Relaxed crystal structures

KI3O8 (P-421m), relaxed in r2SCAN:
{"group": "P-42_1m", "cell": {"a": 8.678, "c": 5.799}, "sites": [["K", "2a", 0, 0, 0], ["I", "2c", 0, 0.5, 0.2406], ["I", "4e", 0.2402, 0.7402, 0.5271], ["O", "4e", 0.1746, 0.6746, 0.2329], ["O", "4e", 0.3796, 0.8796, 0.932], ["O", "8f", 0.0544, 0.7821, 0.6462]]}

NaI3O8 (P-421m), relaxed in r2SCAN:
{"group": "P-42_1m", "cell": {"a": 8.899, "c": 5.182}, "sites": [["Na", "2a", 0, 0, 0], ["I", "2c", 0, 0.5, 0.2523], ["I", "4e", 0.246, 0.746, 0.5455], ["O", "4e", 0.1675, 0.6675, 0.2358], ["O", "4e", 0.383, 0.883, 0.9432], ["O", "8f", 0.0712, 0.7973, 0.6919]]}

KI (P63/mmc), relaxed in r2SCAN:
{"group": "P6_3/mmc", "cell": {"a": 6.041, "c": 7.041}, "sites": [["K", "2c", "1/3", "2/3", 0.25], ["I", "2d", "1/3", "2/3", 0.75]]}

KI5O12 (C2), relaxed in r2SCAN:
{"group": "C2", "cell": {"a": 14.103, "b": 5.349, "c": 8.712, "beta": 109.98}, "sites": [["K", "2a", 0, 0, 0], ["I", "2b", 0, 0.833, 0.5], ["I", "4c", 0.151, 0.5163, 0.3344], ["I", "4c", 0.186, 0.5578, 0.8356], ["O", "4c", 0.0274, 0.4217, 0.205], ["O", "4c", 0.1176, 0.8489, 0.7314], ["O", "4c", 0.1102, 0.8371, 0.3832], ["O", "4c", 0.1627, 0.3636, 0.5242], ["O", "4c", 0.1939, 0.1444, 0.1767], ["O", "4c", 0.1987, 0.6761, 0.0357]]}

KIO3 (Pna21), relaxed in r2SCAN:
{"group": "Pna2_1", "cell": {"a": 6.34, "b": 6.27, "c": 8.943}, "sites": [["K", "4a", 0.4751, 0.0044, 0.25], ["I", "4a", 0.0223, 0.0001, 0.0022], ["O", "4a", 0.1636, 0.2515, 0.0169], ["O", "4a", 0.2369, 0.8238, 0.9485], ["O", "4a", 1.0086, 0.9322, 0.1995]]}
